Relaxed point defects in ZrSnO3 (R-3)

Each is one defect in a periodic cell, named by the atoms that it adds and removes. Nearby atoms may have rearranged, and its site needn't be the most stable one. Unless it was free, the lattice is the bulk crystal's, which may come from another functional.

Mo in place of one Sn atom (MoO36Sn11Zr12, charge -2), loosely relaxed in r2SCAN+rVV10:
60
Lattice="-2.7123 -7.8297 6.7608 -8.1369 1.5659 6.7608 -8.1369 -1.5659 -6.7608" pbc="T T T"
O -9.945 -1.589 -4.611
Zr -8.136 -1.574 -3.548
O -8.942 -3.152 -2.427
O -6.384 -1.577 -2.419
O -11.677 -1.47 -2.354
Sn -5.545 -3.17 -1.287
Sn -10.752 -3.097 -1.253
Sn -10.716 -6.134 1.136
Sn -13.429 -1.562 1.076
Sn -2.911 -1.611 1.125
O -9.916 -7.866 2.135
O -12.662 -6.262 2.117
O -15.357 -4.693 2.081
O -1.815 -3.166 2.125
O -15.376 -1.556 2.1
O -10.141 -1.54 2.096
O -7.144 0.179 2.068
O -12.573 -3.192 2.198
O -12.572 0.026 2.232
O -7.313 -6.188 2.322
O -4.54 -4.608 2.319
O -4.675 -1.642 2.343
O -9.821 -4.627 2.35
Mo -8.295 -1.28 2.539
O -7.351 -2.938 2.918
Zr -16.271 -3.128 3.141
Zr -8.112 -7.871 3.249
Zr -13.553 -7.835 3.19
Zr -13.574 -4.702 3.187
Zr -2.68 -4.74 3.248
Zr -10.833 -3.183 3.479
Zr -5.399 -0.055 3.496
Zr -10.801 -0.007 3.484
Zr -8.133 -4.773 3.732
Zr -5.361 -3.174 3.714
O -11.774 -7.9 4.335
O -14.41 -6.277 4.316
O -17.122 -4.649 4.306
O -14.514 -3.192 4.295
O -11.882 -4.717 4.393
O -6.484 -7.885 4.472
O -9.063 -6.445 4.504
O -3.462 -6.16 4.467
O -3.447 -3.198 4.482
O -11.768 -1.594 4.502
O -6.272 -4.789 4.648
O -9.372 -3.64 4.812
O -5.721 -1.562 4.83
O -9.467 0.774 4.957
Sn -8.337 -1.155 5.248
Sn -10.931 -6.317 5.519
Sn -16.209 -6.187 5.463
Sn -5.194 -6.634 5.644
Sn -8.19 -4.83 7.83
Sn -13.595 -4.654 8.002
O -7.225 -6.393 8.976
O -10.001 -4.749 8.958
O -12.685 -6.23 9.089
Zr -10.867 -6.309 10.202
O -9.028 -6.272 11.246

Mo in place of one Sn atom (MoO36Sn11Zr12, charge -4, atomic moments summing to 1.9 μB), loosely relaxed in r2SCAN+rVV10:
60
Lattice="-2.7123 -7.8297 6.7608 -8.1369 1.5659 6.7608 -8.1369 -1.5659 -6.7608" pbc="T T T"
O -9.952 -1.575 -4.607
Zr -8.115 -1.559 -3.635
O -11.941 -1.281 -2.308
O -6.502 -1.302 -2.324
O -8.567 -3.095 -2.233
Sn -6.668 -2.774 -0.708
Sn -9.956 -2.748 -0.51
Sn -2.766 -1.613 1.1
Sn -10.898 -6.117 1.182
Sn -13.413 -1.629 1.159
Mo -8.315 -1.782 1.399
O -7.299 -6.228 2.115
O -15.361 -1.604 2.146
O -9.924 -7.797 2.174
O -15.29 -4.667 2.187
O -4.476 -4.632 2.161
O -7.069 -3.226 2.16
O -10.195 -1.588 2.151
O -7.177 0.055 2.155
O -12.662 -6.231 2.331
O -1.826 -3.094 2.308
O -4.504 -1.555 2.284
O -12.672 -0.013 2.316
O -9.989 -4.673 2.4
O -12.651 -3.124 2.411
Zr -13.597 -7.865 3.327
Zr -8.116 -4.698 3.313
Zr -16.217 -3.186 3.283
Zr -10.855 -0.011 3.349
Zr -5.425 0.037 3.333
Zr -8.135 -7.748 3.364
Zr -2.741 -4.682 3.367
Zr -5.365 -3.122 3.394
Zr -13.517 -4.684 3.554
Zr -10.894 -3.11 3.614
O -8.97 0.074 4.307
O -11.877 -8.15 4.415
O -6.294 -7.808 4.387
O -14.466 -6.315 4.442
O -3.561 -6.331 4.362
O -17.202 -4.716 4.383
O -6.321 -4.663 4.423
O -8.912 -3.049 4.351
O -6.314 -1.543 4.413
O -8.676 -6.214 4.473
O -3.761 -3.45 4.517
O -14.699 -3.404 4.554
O -11.308 -1.456 4.631
O -11.893 -4.448 4.658
Sn -16.308 -6.305 5.497
Sn -5.373 -6.234 5.479
Sn -8.14 -1.456 5.497
Sn -10.964 -7.602 6.31
Sn -8.091 -4.665 7.819
Sn -13.573 -4.61 7.786
O -12.673 -6.262 8.898
O -7.213 -6.308 8.874
O -9.973 -4.652 8.867
Zr -10.847 -6.251 9.861
O -9.12 -6.248 11.116

Mo in place of one Sn atom (MoO36Sn11Zr12, charge -3, atomic moments summing to 0.9 μB), loosely relaxed in r2SCAN+rVV10:
60
Lattice="-2.7123 -7.8297 6.7608 -8.1369 1.5659 6.7608 -8.1369 -1.5659 -6.7608" pbc="T T T"
O -9.927 -1.568 -4.554
Zr -8.162 -1.602 -3.392
O -8.913 -3.162 -2.358
O -6.345 -1.607 -2.351
O -11.708 -1.376 -2.321
Sn -5.457 -3.201 -1.259
Sn -11.356 -3.124 -1.151
Sn -10.738 -6.266 1.125
Sn -2.843 -1.565 1.136
Sn -13.521 -1.537 1.116
O -7.07 0.311 1.998
O -12.688 -6.258 2.109
O -15.38 -4.669 2.107
O -1.805 -3.14 2.141
O -9.899 -7.938 2.178
O -12.623 -3.179 2.183
O -10.046 -1.672 2.201
O -15.39 -1.552 2.179
O -12.533 -0.014 2.238
O -7.311 -6.262 2.305
O -9.889 -4.763 2.32
O -4.577 -4.593 2.262
O -4.627 -1.589 2.306
Mo -8.102 -1.205 2.558
O -7.382 -3.129 2.697
Zr -13.558 -7.815 3.217
Zr -13.599 -4.692 3.181
Zr -2.726 -4.698 3.218
Zr -8.099 -7.935 3.272
Zr -16.305 -3.101 3.262
Zr -10.823 -3.23 3.399
Zr -10.726 -0.042 3.463
Zr -5.42 -0.007 3.454
Zr -5.46 -3.139 3.575
Zr -8.146 -4.823 3.673
O -14.424 -6.253 4.331
O -17.165 -4.671 4.323
O -14.502 -3.205 4.349
O -11.772 -7.847 4.371
O -3.507 -6.137 4.424
O -11.911 -4.726 4.383
O -3.525 -3.268 4.426
O -6.441 -7.915 4.459
O -9.039 -6.493 4.515
O -11.714 -1.623 4.478
O -6.305 -4.739 4.604
O -9.378 -3.666 4.73
O -5.389 -1.586 4.917
O -9.434 0.809 4.95
Sn -8.197 -1.025 5.27
Sn -10.911 -6.259 5.521
Sn -16.213 -6.167 5.484
Sn -5.207 -6.615 5.612
Sn -8.175 -4.776 7.822
Sn -13.614 -4.687 7.978
O -10.002 -4.695 8.918
O -7.213 -6.349 8.966
O -12.676 -6.237 9.066
Zr -10.84 -6.231 10.173
O -9.018 -6.217 11.241

Mo in place of one Sn atom (MoO36Sn11Zr12, charge -1, atomic moments summing to 1 μB), loosely relaxed in r2SCAN+rVV10:
60
Lattice="-2.7123 -7.8297 6.7608 -8.1369 1.5659 6.7608 -8.1369 -1.5659 -6.7608" pbc="T T T"
O -9.898 -1.493 -4.455
Zr -8.15 -1.565 -3.297
O -11.818 -1.526 -2.289
O -6.335 -1.535 -2.25
O -9.024 -3.136 -2.232
Sn -10.93 -3.132 -1.17
Sn -5.338 -3.122 -1.178
Sn -10.911 -6.347 1.193
Sn -13.642 -1.587 1.187
Sn -2.613 -1.523 1.162
O -7.175 -3.431 1.908
O -7.173 0.186 2.102
O -7.287 -6.344 2.209
O -4.497 -4.672 2.171
O -10.04 -1.597 2.164
O -4.418 -1.522 2.216
O -12.653 -0.009 2.238
O -9.932 -7.914 2.302
O -12.733 -6.256 2.318
O -9.978 -4.749 2.257
O -15.336 -4.64 2.319
O -12.685 -3.187 2.266
O -1.762 -3.154 2.274
O -15.455 -1.565 2.316
Mo -7.873 -1.656 2.962
Zr -8.096 -4.713 3.221
Zr -10.858 -3.132 3.227
Zr -5.548 -3.06 3.19
Zr -10.832 -0.028 3.227
Zr -5.474 -0.043 3.265
Zr -13.613 -7.842 3.404
Zr -8.131 -7.85 3.382
Zr -2.822 -4.605 3.373
Zr -16.298 -3.145 3.438
Zr -13.562 -4.707 3.463
O -8.944 -3.034 4.291
O -8.91 -0.115 4.266
O -6.313 -7.914 4.421
O -8.952 -6.273 4.442
O -3.587 -6.269 4.412
O -6.357 -4.66 4.369
O -3.697 -3.12 4.447
O -11.649 -1.572 4.413
O -11.793 -7.852 4.511
O -14.449 -6.264 4.52
O -17.26 -4.661 4.484
O -11.743 -4.615 4.481
O -14.493 -3.156 4.515
O -6.413 -1.514 4.554
Sn -5.449 -6.235 5.485
Sn -16.362 -6.304 5.555
Sn -10.803 -6.249 5.56
Sn -8.191 -1.507 5.804
Sn -13.589 -4.662 7.851
Sn -8.105 -4.647 7.94
O -12.659 -6.27 8.967
O -7.203 -6.263 9.006
O -9.988 -4.605 8.976
Zr -10.813 -6.182 9.968
O -9.094 -6.289 11.157

Mo in place of one Sn atom (MoO36Sn11Zr12, charge +1, atomic moments summing to 2.7 μB), loosely relaxed in r2SCAN+rVV10:
60
Lattice="-2.7123 -7.8297 6.7608 -8.1369 1.5659 6.7608 -8.1369 -1.5659 -6.7608" pbc="T T T"
O -9.91 -1.517 -4.447
Zr -8.143 -1.572 -3.314
O -11.815 -1.513 -2.293
O -6.337 -1.528 -2.26
O -9.012 -3.135 -2.23
Sn -10.881 -3.122 -1.152
Sn -5.356 -3.114 -1.158
Sn -10.898 -6.322 1.162
Sn -13.657 -1.589 1.156
Sn -2.627 -1.551 1.179
O -7.149 -3.285 2.123
O -10.113 -1.576 2.126
O -7.135 0.137 2.125
O -7.29 -6.313 2.206
O -4.445 -4.691 2.22
O -12.705 -3.186 2.246
O -4.489 -1.553 2.236
O -12.696 0.012 2.222
O -9.951 -7.891 2.302
O -12.723 -6.249 2.303
O -9.952 -4.717 2.251
O -15.342 -4.634 2.308
O -1.763 -3.171 2.302
O -15.459 -1.564 2.297
Mo -8.135 -1.57 2.817
Zr -10.924 -3.152 3.236
Zr -5.374 -3.18 3.219
Zr -10.918 -0.001 3.245
Zr -8.114 -4.765 3.251
Zr -5.373 0.055 3.256
Zr -13.538 -7.818 3.405
Zr -8.169 -7.848 3.378
Zr -13.584 -4.71 3.45
Zr -2.688 -4.68 3.422
Zr -16.267 -3.125 3.439
O -8.966 -3.003 4.236
O -6.474 -1.57 4.233
O -8.962 -0.126 4.225
O -6.34 -7.891 4.415
O -3.56 -6.303 4.426
O -6.341 -4.651 4.383
O -11.67 -1.57 4.415
O -11.777 -7.857 4.516
O -14.433 -6.276 4.513
O -8.957 -6.246 4.462
O -17.199 -4.672 4.511
O -11.752 -4.627 4.469
O -3.68 -3.172 4.455
O -14.476 -3.15 4.511
Sn -5.436 -6.257 5.513
Sn -16.313 -6.335 5.583
Sn -10.819 -6.249 5.594
Sn -8.143 -1.56 5.709
Sn -13.566 -4.702 7.853
Sn -8.083 -4.626 7.911
O -12.656 -6.289 8.968
O -7.178 -6.252 8.995
O -9.957 -4.64 8.981
Zr -10.826 -6.199 9.969
O -9.088 -6.322 11.16

Mo in place of one Sn atom (MoO36Sn11Zr12, charge +3, atomic moments summing to 0.9 μB), loosely relaxed in r2SCAN+rVV10:
60
Lattice="-2.7123 -7.8297 6.7608 -8.1369 1.5659 6.7608 -8.1369 -1.5659 -6.7608" pbc="T T T"
O -9.93 -1.508 -4.451
Zr -8.152 -1.576 -3.347
O -11.809 -1.529 -2.265
O -6.336 -1.5 -2.293
O -9.005 -3.131 -2.243
Sn -5.402 -3.085 -1.151
Sn -10.841 -3.153 -1.143
Sn -10.918 -6.273 1.151
Sn -13.631 -1.625 1.166
Sn -2.649 -1.527 1.159
O -7.232 -3.117 2.055
O -7.191 -0.068 2.135
O -7.28 -6.284 2.174
O -4.468 -4.688 2.188
O -9.907 -1.634 2.151
O -4.512 -1.541 2.243
O -12.645 -0.004 2.229
O -9.96 -7.872 2.274
O -12.731 -6.237 2.321
O -9.954 -4.677 2.274
O -15.333 -4.635 2.308
O -12.65 -3.175 2.313
O -1.763 -3.161 2.276
O -15.443 -1.563 2.291
Mo -8.159 -1.553 2.708
Zr -8.121 -4.792 3.243
Zr -5.341 -3.186 3.207
Zr -8.194 -7.85 3.311
Zr -5.318 0.048 3.346
Zr -10.948 0.057 3.348
Zr -13.519 -7.804 3.409
Zr -2.668 -4.661 3.356
Zr -10.947 -3.217 3.385
Zr -16.264 -3.115 3.432
Zr -13.617 -4.716 3.468
O -8.894 -2.93 4.183
O -6.587 -1.588 4.163
O -8.948 -0.149 4.189
O -6.359 -4.613 4.349
O -6.344 -7.857 4.411
O -3.578 -6.293 4.412
O -8.941 -6.229 4.43
O -3.7 -3.177 4.425
O -11.771 -7.865 4.516
O -14.448 -6.283 4.523
O -17.217 -4.675 4.482
O -11.746 -4.66 4.531
O -14.483 -3.145 4.52
O -11.617 -1.56 4.46
Sn -5.462 -6.191 5.529
Sn -16.331 -6.318 5.597
Sn -10.792 -6.32 5.63
Sn -8.14 -1.549 5.723
Sn -13.536 -4.751 7.819
Sn -8.068 -4.64 7.909
O -12.631 -6.346 8.972
O -7.212 -6.278 9.03
O -9.965 -4.688 8.977
Zr -10.856 -6.157 10.046
O -9.12 -6.37 11.182

Mo in place of one Sn atom (MoO36Sn11Zr12, charge +4), loosely relaxed in HSE06:
60
Lattice="-2.7123 -7.8297 6.7608 -8.1369 1.5659 6.7608 -8.1369 -1.5659 -6.7608" pbc="T T T"
O -9.931 -1.516 -4.453
Zr -8.158 -1.582 -3.358
O -11.824 -1.513 -2.291
O -6.343 -1.509 -2.301
O -8.991 -3.13 -2.241
Sn -5.391 -3.104 -1.19
Sn -10.809 -3.115 -1.145
Sn -10.887 -6.266 1.168
Sn -13.639 -1.61 1.174
Sn -2.66 -1.545 1.184
O -7.297 -3.026 2.056
O -9.815 -1.576 2.075
O -7.302 -0.125 2.062
O -7.292 -6.258 2.235
O -12.625 0.008 2.24
O -9.947 -7.878 2.287
O -12.724 -6.237 2.304
O -9.92 -4.653 2.286
O -4.485 -4.663 2.253
O -15.336 -4.625 2.304
O -12.633 -3.173 2.289
O -1.769 -3.174 2.297
O -15.45 -1.565 2.295
O -4.547 -1.558 2.259
Mo -8.136 -1.576 2.661
Zr -8.197 -7.872 3.32
Zr -8.151 -4.824 3.331
Zr -5.303 -3.176 3.304
Zr -10.945 0.064 3.349
Zr -5.303 0.052 3.338
Zr -13.512 -7.796 3.373
Zr -13.616 -4.714 3.431
Zr -2.647 -4.668 3.366
Zr -10.955 -3.222 3.366
Zr -16.259 -3.11 3.436
O -8.886 -2.882 4.142
O -6.613 -1.572 4.124
O -8.894 -0.251 4.137
O -6.339 -7.88 4.42
O -3.567 -6.304 4.437
O -6.394 -4.561 4.389
O -11.58 -1.563 4.425
O -11.789 -7.88 4.501
O -14.43 -6.281 4.486
O -8.946 -6.249 4.459
O -17.207 -4.673 4.478
O -11.748 -4.637 4.499
O -14.476 -3.158 4.496
O -3.687 -3.186 4.457
Sn -5.475 -6.195 5.531
Sn -16.304 -6.328 5.562
Sn -10.853 -6.33 5.618
Sn -8.124 -1.56 5.738
Sn -13.543 -4.731 7.879
Sn -8.087 -4.631 7.93
O -12.626 -6.339 9.008
O -7.222 -6.292 9.012
O -9.991 -4.707 9.003
Zr -10.872 -6.15 10.085
O -9.134 -6.409 11.157

Mo in place of one Sn atom (MoO36Sn11Zr12, charge +3, atomic moments summing to 0.9 μB), loosely relaxed in HSE06:
60
Lattice="-2.7123 -7.8297 6.7608 -8.1369 1.5659 6.7608 -8.1369 -1.5659 -6.7608" pbc="T T T"
O -9.925 -1.502 -4.433
Zr -8.153 -1.579 -3.339
O -11.825 -1.525 -2.27
O -6.339 -1.49 -2.292
O -9.004 -3.133 -2.241
Sn -10.852 -3.164 -1.168
Sn -5.396 -3.087 -1.175
Sn -10.924 -6.276 1.186
Sn -13.629 -1.62 1.194
Sn -2.647 -1.522 1.189
O -7.241 -3.101 2.054
O -7.2 -0.082 2.143
O -7.291 -6.284 2.175
O -4.469 -4.675 2.185
O -9.877 -1.633 2.155
O -12.634 0.003 2.243
O -9.958 -7.884 2.287
O -12.739 -6.241 2.342
O -9.95 -4.668 2.279
O -15.327 -4.628 2.327
O -12.642 -3.179 2.323
O -1.759 -3.167 2.286
O -15.444 -1.562 2.309
O -4.523 -1.54 2.251
Mo -8.157 -1.555 2.712
Zr -8.119 -4.784 3.228
Zr -5.353 -3.185 3.196
Zr -8.194 -7.849 3.312
Zr -2.673 -4.664 3.349
Zr -5.328 0.046 3.341
Zr -10.935 0.055 3.346
Zr -13.524 -7.807 3.422
Zr -10.94 -3.213 3.382
Zr -16.266 -3.112 3.437
Zr -13.613 -4.711 3.475
O -8.886 -2.922 4.176
O -6.6 -1.59 4.156
O -8.939 -0.157 4.186
O -6.367 -4.607 4.327
O -6.343 -7.869 4.398
O -3.568 -6.3 4.394
O -8.928 -6.222 4.414
O -3.716 -3.191 4.405
O -11.596 -1.557 4.444
O -11.776 -7.873 4.518
O -14.441 -6.28 4.521
O -17.228 -4.665 4.474
O -11.745 -4.641 4.524
O -14.489 -3.152 4.521
Sn -5.462 -6.184 5.489
Sn -16.339 -6.32 5.567
Sn -10.786 -6.316 5.6
Sn -8.137 -1.549 5.725
Sn -13.535 -4.755 7.838
Sn -8.061 -4.638 7.941
O -12.627 -6.35 8.973
O -7.208 -6.289 9.041
O -9.974 -4.693 8.981
Zr -10.855 -6.167 10.04
O -9.128 -6.378 11.166

Mo in place of one Sn atom (MoO36Sn11Zr12, charge +2, atomic moments summing to 1.9 μB), loosely relaxed in HSE06:
60
Lattice="-2.7123 -7.8297 6.7608 -8.1369 1.5659 6.7608 -8.1369 -1.5659 -6.7608" pbc="T T T"
O -9.912 -1.522 -4.441
Zr -8.147 -1.573 -3.317
O -11.827 -1.501 -2.311
O -6.339 -1.521 -2.268
O -9 -3.134 -2.229
Sn -10.859 -3.105 -1.164
Sn -5.344 -3.124 -1.194
Sn -10.873 -6.312 1.182
Sn -13.67 -1.582 1.166
Sn -2.64 -1.563 1.203
O -10.043 -1.566 2.11
O -7.233 0.044 2.133
O -7.296 -6.28 2.245
O -12.685 -3.182 2.23
O -7.231 -3.189 2.165
O -12.68 0.025 2.22
O -9.939 -7.891 2.317
O -12.724 -6.247 2.292
O -9.925 -4.698 2.266
O -4.467 -4.674 2.253
O -15.342 -4.627 2.311
O -1.768 -3.182 2.321
O -15.462 -1.562 2.312
O -4.525 -1.564 2.251
Mo -8.096 -1.572 2.76
Zr -10.92 -3.145 3.215
Zr -10.918 -0.007 3.228
Zr -8.133 -4.782 3.311
Zr -5.352 -3.18 3.282
Zr -5.351 0.052 3.281
Zr -8.169 -7.858 3.382
Zr -13.528 -7.806 3.374
Zr -13.581 -4.703 3.429
Zr -2.676 -4.682 3.417
Zr -16.262 -3.122 3.445
O -8.939 -2.923 4.194
O -6.486 -1.566 4.216
O -8.923 -0.229 4.176
O -6.328 -7.911 4.401
O -3.554 -6.319 4.429
O -11.746 -4.602 4.437
O -6.365 -4.62 4.404
O -11.654 -1.569 4.381
O -11.793 -7.861 4.502
O -14.422 -6.274 4.481
O -8.954 -6.243 4.472
O -17.204 -4.672 4.5
O -14.473 -3.161 4.496
O -3.688 -3.187 4.462
Sn -5.45 -6.267 5.505
Sn -16.296 -6.338 5.555
Sn -10.86 -6.244 5.574
Sn -8.113 -1.565 5.725
Sn -13.566 -4.702 7.888
Sn -8.088 -4.617 7.929
O -12.642 -6.297 8.989
O -7.2 -6.276 8.99
O -9.978 -4.669 8.998
Zr -10.84 -6.189 10.006
O -9.101 -6.351 11.148

Mo in place of one Sn atom (MoO36Sn11Zr12, charge +1, atomic moments summing to 2.7 μB), loosely relaxed in HSE06:
60
Lattice="-2.7123 -7.8297 6.7608 -8.1369 1.5659 6.7608 -8.1369 -1.5659 -6.7608" pbc="T T T"
O -9.908 -1.514 -4.429
Zr -8.143 -1.572 -3.306
O -11.826 -1.509 -2.301
O -6.338 -1.518 -2.26
O -9.006 -3.135 -2.23
Sn -10.892 -3.13 -1.182
Sn -5.345 -3.118 -1.184
Sn -10.9 -6.318 1.192
Sn -13.653 -1.586 1.184
Sn -2.627 -1.551 1.206
O -7.154 -3.276 2.129
O -10.104 -1.575 2.136
O -7.141 0.129 2.131
O -7.296 -6.307 2.213
O -4.445 -4.681 2.221
O -4.5 -1.554 2.238
O -12.686 0.019 2.235
O -9.947 -7.894 2.318
O -12.728 -6.251 2.324
O -9.945 -4.705 2.254
O -15.337 -4.629 2.325
O -12.694 -3.19 2.257
O -1.761 -3.177 2.317
O -15.459 -1.562 2.317
Mo -8.135 -1.57 2.81
Zr -8.114 -4.757 3.244
Zr -5.379 -3.18 3.212
Zr -10.915 -3.149 3.236
Zr -10.91 -0.002 3.243
Zr -5.38 0.051 3.252
Zr -13.542 -7.819 3.414
Zr -8.165 -7.844 3.383
Zr -2.693 -4.685 3.42
Zr -16.268 -3.124 3.445
Zr -13.581 -4.706 3.457
O -8.957 -2.992 4.215
O -6.485 -1.574 4.208
O -8.954 -0.139 4.205
O -6.338 -7.898 4.404
O -3.554 -6.31 4.413
O -6.351 -4.64 4.372
O -3.694 -3.187 4.441
O -11.649 -1.568 4.409
O -11.782 -7.862 4.519
O -14.43 -6.275 4.51
O -8.948 -6.24 4.451
O -17.209 -4.667 4.505
O -11.753 -4.612 4.464
O -14.481 -3.157 4.51
Sn -5.439 -6.249 5.484
Sn -16.324 -6.346 5.559
Sn -10.817 -6.241 5.572
Sn -8.138 -1.562 5.69
Sn -13.565 -4.7 7.868
Sn -8.08 -4.623 7.938
O -12.651 -6.296 8.965
O -7.178 -6.262 9.003
O -9.963 -4.647 8.99
Zr -10.828 -6.207 9.963
O -9.1 -6.339 11.152

Mo in place of one Sn atom (MoO36Sn11Zr12), loosely relaxed in HSE06:
60
Lattice="-2.7123 -7.8297 6.7608 -8.1369 1.5659 6.7608 -8.1369 -1.5659 -6.7608" pbc="T T T"
O -9.904 -1.502 -4.441
Zr -8.163 -1.57 -3.297
O -11.843 -1.516 -2.303
O -6.331 -1.54 -2.258
O -9.02 -3.141 -2.239
Sn -10.934 -3.125 -1.196
Sn -5.302 -3.14 -1.215
Sn -10.908 -6.36 1.205
Sn -13.652 -1.588 1.185
Sn -2.652 -1.538 1.212
O -7.231 -3.331 2.049
O -10.056 -1.584 2.108
O -7.208 0.179 2.084
O -7.291 -6.328 2.218
O -4.502 -4.643 2.222
O -12.669 -3.19 2.242
O -12.648 -0.001 2.227
O -9.925 -7.918 2.322
O -12.737 -6.267 2.318
O -9.953 -4.745 2.261
O -15.326 -4.631 2.323
O -1.768 -3.164 2.303
O -15.456 -1.563 2.324
O -4.48 -1.544 2.254
Mo -7.823 -1.583 2.873
Zr -8.124 -4.796 3.248
Zr -10.853 -3.117 3.173
Zr -10.819 -0.038 3.186
Zr -5.525 -3.088 3.25
Zr -5.497 -0.026 3.284
Zr -8.125 -7.894 3.385
Zr -13.62 -7.847 3.396
Zr -13.546 -4.707 3.446
Zr -2.783 -4.615 3.393
Zr -16.277 -3.139 3.439
O -8.863 -2.94 4.198
O -8.866 -0.193 4.198
O -6.306 -7.931 4.394
O -8.942 -6.277 4.447
O -3.583 -6.284 4.409
O -11.726 -4.595 4.445
O -6.384 -4.644 4.378
O -3.721 -3.154 4.445
O -11.609 -1.576 4.378
O -11.806 -7.861 4.503
O -14.43 -6.261 4.502
O -17.246 -4.66 4.481
O -14.475 -3.162 4.499
O -6.406 -1.551 4.523
Sn -16.34 -6.312 5.535
Sn -5.458 -6.262 5.471
Sn -10.839 -6.247 5.547
Sn -8.172 -1.558 5.775
Sn -13.562 -4.653 7.88
Sn -8.092 -4.639 7.953
O -12.647 -6.267 8.968
O -7.224 -6.275 9.015
O -9.993 -4.614 8.981
Zr -10.824 -6.158 9.971
O -9.12 -6.311 11.154

Mo in place of one Sn atom (MoO36Sn11Zr12, charge -1, atomic moments summing to 1 μB), loosely relaxed in HSE06:
60
Lattice="-2.7123 -7.8297 6.7608 -8.1369 1.5659 6.7608 -8.1369 -1.5659 -6.7608" pbc="T T T"
O -9.894 -1.49 -4.438
Zr -8.15 -1.566 -3.288
O -11.828 -1.519 -2.299
O -6.334 -1.528 -2.252
O -9.025 -3.138 -2.24
Sn -10.948 -3.141 -1.2
Sn -5.329 -3.124 -1.193
Sn -10.914 -6.349 1.214
Sn -13.64 -1.586 1.208
Sn -2.619 -1.526 1.195
O -7.173 -3.431 1.94
O -7.163 0.198 2.102
O -7.291 -6.341 2.215
O -4.496 -4.656 2.191
O -10.055 -1.597 2.165
O -4.433 -1.523 2.222
O -12.651 -0.002 2.247
O -9.931 -7.918 2.317
O -12.738 -6.258 2.334
O -9.975 -4.744 2.26
O -15.331 -4.633 2.332
O -12.681 -3.191 2.271
O -1.762 -3.164 2.289
O -15.458 -1.563 2.331
Mo -7.863 -1.646 2.949
Zr -8.105 -4.722 3.219
Zr -10.855 -3.129 3.221
Zr -5.561 -3.049 3.19
Zr -10.828 -0.032 3.222
Zr -5.482 -0.04 3.254
Zr -13.613 -7.844 3.412
Zr -8.128 -7.849 3.385
Zr -2.816 -4.618 3.376
Zr -16.296 -3.143 3.442
Zr -13.56 -4.704 3.466
O -8.936 -3.035 4.27
O -8.909 -0.116 4.253
O -6.314 -7.917 4.408
O -8.949 -6.274 4.438
O -3.584 -6.273 4.402
O -6.372 -4.643 4.358
O -3.712 -3.138 4.428
O -11.631 -1.573 4.407
O -11.797 -7.856 4.513
O -14.442 -6.264 4.514
O -17.259 -4.657 4.479
O -11.746 -4.606 4.473
O -14.493 -3.16 4.512
O -6.389 -1.518 4.539
Sn -16.366 -6.315 5.533
Sn -5.453 -6.229 5.458
Sn -10.804 -6.242 5.55
Sn -8.176 -1.51 5.77
Sn -13.582 -4.653 7.877
Sn -8.1 -4.643 7.958
O -12.654 -6.278 8.968
O -7.201 -6.265 9.016
O -9.99 -4.61 8.981
Zr -10.816 -6.188 9.96
O -9.108 -6.301 11.149

Mo in place of one Sn atom (MoO36Sn11Zr12, charge -2), loosely relaxed in HSE06:
60
Lattice="-2.7123 -7.8297 6.7608 -8.1369 1.5659 6.7608 -8.1369 -1.5659 -6.7608" pbc="T T T"
O -9.935 -1.576 -4.605
Zr -8.134 -1.575 -3.542
O -8.938 -3.153 -2.435
O -6.387 -1.574 -2.418
O -11.676 -1.466 -2.365
Sn -5.531 -3.169 -1.3
Sn -10.755 -3.099 -1.266
Sn -10.719 -6.146 1.145
Sn -13.431 -1.557 1.095
Sn -2.898 -1.612 1.143
O -9.912 -7.876 2.146
O -12.669 -6.26 2.126
O -15.352 -4.686 2.093
O -1.809 -3.176 2.136
O -15.383 -1.557 2.115
O -10.147 -1.548 2.109
O -7.14 0.182 2.084
O -12.58 -3.198 2.205
O -12.573 0.034 2.243
O -7.32 -6.193 2.332
O -9.827 -4.633 2.346
O -4.534 -4.609 2.329
O -4.667 -1.636 2.345
Mo -8.301 -1.273 2.555
O -7.351 -2.939 2.929
Zr -16.27 -3.131 3.146
Zr -13.55 -7.835 3.191
Zr -13.577 -4.704 3.191
Zr -8.116 -7.869 3.26
Zr -2.682 -4.735 3.259
Zr -10.836 -3.19 3.468
Zr -10.797 -0.014 3.476
Zr -5.392 -0.049 3.484
Zr -8.145 -4.769 3.722
Zr -5.362 -3.166 3.701
O -11.777 -7.903 4.328
O -14.407 -6.277 4.309
O -17.125 -4.644 4.304
O -14.516 -3.194 4.291
O -11.886 -4.712 4.384
O -6.484 -7.9 4.459
O -9.061 -6.44 4.495
O -3.453 -6.165 4.457
O -3.457 -3.201 4.478
O -11.748 -1.598 4.495
O -6.289 -4.766 4.628
O -9.377 -3.635 4.791
O -5.714 -1.555 4.807
O -9.471 0.779 4.944
Sn -8.345 -1.156 5.261
Sn -16.211 -6.189 5.448
Sn -10.931 -6.314 5.506
Sn -5.196 -6.636 5.61
Sn -8.198 -4.825 7.848
Sn -13.592 -4.66 8.027
O -7.214 -6.387 8.979
O -10.008 -4.745 8.973
O -12.673 -6.247 9.091
Zr -10.861 -6.313 10.201
O -9.03 -6.285 11.244
